Relaxed structures: Pnma YScO3(100) on P-4m2 Ga2AsP(112) [zincblende (110)]

1 cell of YScO3(100) on 1 of Ga2AsP(112), with [001] along [1-10]; the film is strained by +2.1% and −0.5% in the plane and −0.4% along its normal. The learned potential PET-MAD placed the film on the substrate, for up to three pairs of terminations. DFT then relaxed up to 6 Å on each side of the interface, with the rest of the substrate held and the rest of the film rigid, and the same atoms of each slab alone.

The interface (12 As, 24 Ga, 42 O, 12 P, 14 Sc and 14 Y atoms), relaxed in r2SCAN+rVV10:
118
Lattice="5.5327 0 0 0 7.8446 0 0 0 56" pbc="T T F"
As 2.957 5.832 6.888
P 2.917 1.844 7.009
Ga 1.821 3.817 7.563
Ga 1.735 7.78 7.6
Ga 4.163 1.84 9.028
As 5.525 3.853 9.118
Ga 4.126 5.849 9.065
P 5.53 7.756 9.158
As 2.796 1.891 11.072
Ga 1.387 3.877 11.124
P 2.787 5.8 11.065
Ga 1.411 7.736 11.079
P 0 3.842 13.044
Ga 4.15 5.769 13.009
As 0 7.764 13.044
Ga 4.15 1.915 13.078
P 2.766 1.891 15.005
Ga 1.383 3.817 14.97
As 2.766 5.813 15.005
Ga 1.383 7.809 15.039
Ga 4.15 1.866 16.931
As 0 3.862 16.966
Ga 4.15 5.858 17
P 0 7.784 16.966
As 2.766 1.911 18.927
P 2.766 5.833 18.927
Ga 1.383 7.76 18.893
Ga 1.383 3.907 18.961
Ga 4.15 1.956 20.922
P 0 3.882 20.888
Ga 4.15 5.809 20.854
As 0 7.804 20.888
P 2.766 1.931 22.849
Ga 1.383 3.858 22.815
As 2.766 5.853 22.849
Ga 1.383 0.004 22.884
Ga 4.142 1.894 24.783
As 5.531 3.887 24.793
Ga 4.163 5.894 24.84
P 0.005 7.824 24.818
Ga 1.383 7.787 26.749
As 2.777 1.934 26.797
Ga 1.4 3.938 26.766
P 2.759 5.871 26.753
Ga 4.205 5.742 28.606
Ga 4.317 2.043 28.679
P 0.164 3.96 28.725
As 0.145 7.786 28.854
O 3.415 5.577 30.348
O 3.454 2.091 30.396
Sc 1.599 1.899 31.335
Sc 1.577 5.677 31.285
Y 4.207 7.722 31.288
O 0.959 3.777 31.601
Y 4.3 3.842 31.673
O 2.106 7.709 31.668
O 5.436 1.315 32.445
O 5.405 6.22 32.399
O 2.665 5.285 33.014
O 2.65 2.271 33.051
Y 1.442 7.716 33.806
O 4.948 3.79 33.885
Sc 4.324 1.841 34.181
Sc 4.317 5.74 34.182
Y 1.596 3.795 34.357
O 3.622 7.708 34.401
O 0.481 1.296 35.247
O 0.493 6.265 35.225
O 3.257 2.346 35.877
O 3.257 5.236 35.878
O 0.826 3.791 36.637
Y 4.392 7.713 36.624
Sc 1.542 1.829 36.965
Sc 1.541 5.753 36.965
Y 4.224 3.791 37.306
O 2.257 7.713 37.293
O 5.359 1.312 38.054
O 5.36 6.269 38.054
O 2.591 2.344 38.723
O 2.594 5.236 38.721
O 5.023 3.79 39.482
Y 1.458 7.713 39.469
Sc 4.308 1.829 39.81
Sc 4.308 5.752 39.811
O 3.592 7.713 40.138
Y 1.625 3.791 40.151
O 0.491 1.312 40.899
O 0.49 6.27 40.899
O 3.257 2.346 41.566
O 3.257 5.236 41.567
O 0.826 3.791 42.327
Y 4.392 7.713 42.314
Sc 1.542 1.829 42.655
Sc 1.541 5.753 42.655
Y 4.224 3.791 42.996
O 2.257 7.713 42.983
O 5.359 1.312 43.744
O 5.36 6.269 43.744
O 2.618 2.357 44.364
O 2.618 5.226 44.365
Y 1.448 7.713 45.127
O 4.996 3.792 45.26
Sc 4.271 1.811 45.499
Sc 4.271 5.771 45.5
Y 1.683 3.79 45.854
O 3.575 7.714 45.864
O 0.504 1.339 46.511
O 0.501 6.245 46.514
O 3.136 2.361 47.189
O 3.135 5.223 47.19
O 1.002 3.792 48.089
Y 4.21 7.713 48.14
Sc 1.346 1.713 48.265
Sc 1.347 5.87 48.265
Y 4.408 3.792 48.422
O 2.127 7.714 48.69
O 5.057 1.687 49.111
O 5.059 5.895 49.114

The strained slab of Pnma YScO3(100) alone (42 O, 14 Sc and 14 Y atoms), relaxed in r2SCAN+rVV10:
70
Lattice="5.5327 0 0 0 7.8446 0 0 0 32" pbc="T T F"
O 3.581 1.987 6.702
O 3.581 5.616 6.702
O 0.98 3.801 7.116
Y 4.232 7.724 7.385
Sc 1.762 1.961 7.545
Sc 1.762 5.642 7.546
Y 4.432 3.801 7.679
O 2.098 7.724 7.705
O 5.512 1.316 8.615
O 5.512 6.288 8.616
O 2.612 2.333 9.298
O 2.611 5.27 9.299
O 5.076 3.802 9.948
Y 1.433 7.724 9.95
Sc 4.376 1.86 10.31
Sc 4.376 5.743 10.31
O 3.651 7.724 10.528
Y 1.668 3.8 10.69
O 0.498 1.315 11.439
O 0.497 6.291 11.441
O 3.289 2.357 12.066
O 3.29 5.247 12.068
O 0.858 3.801 12.827
Y 4.424 7.724 12.814
Sc 1.574 1.839 13.155
Sc 1.574 5.764 13.155
Y 4.257 3.802 13.496
O 2.29 7.724 13.483
O 5.391 1.323 14.244
O 5.392 6.28 14.244
O 2.623 2.355 14.913
O 2.626 5.247 14.911
O 5.056 3.801 15.672
Y 1.49 7.724 15.659
Sc 4.34 1.84 15.999
Sc 4.34 5.763 16.001
Y 1.658 3.801 16.341
O 3.625 7.724 16.328
O 0.523 1.323 17.089
O 0.522 6.281 17.089
O 3.289 2.357 17.756
O 3.29 5.247 17.757
O 0.858 3.801 18.517
Y 4.424 7.724 18.504
Sc 1.574 1.839 18.845
Sc 1.574 5.764 18.845
Y 4.257 3.802 19.186
O 2.29 7.724 19.173
O 5.391 1.323 19.934
O 5.392 6.28 19.934
O 2.651 2.368 20.553
O 2.65 5.237 20.555
Y 1.48 7.724 21.317
O 5.028 3.803 21.45
Sc 4.304 1.822 21.689
Sc 4.303 5.782 21.69
Y 1.715 3.801 22.044
O 3.607 7.725 22.054
O 0.537 1.35 22.701
O 0.534 6.256 22.703
O 3.168 2.372 23.379
O 3.168 5.234 23.38
O 1.034 3.803 24.279
Y 4.242 7.724 24.329
Sc 1.379 1.724 24.455
Sc 1.379 5.881 24.455
Y 4.441 3.803 24.612
O 2.159 7.725 24.88
O 5.09 1.698 25.301
O 5.091 5.906 25.304
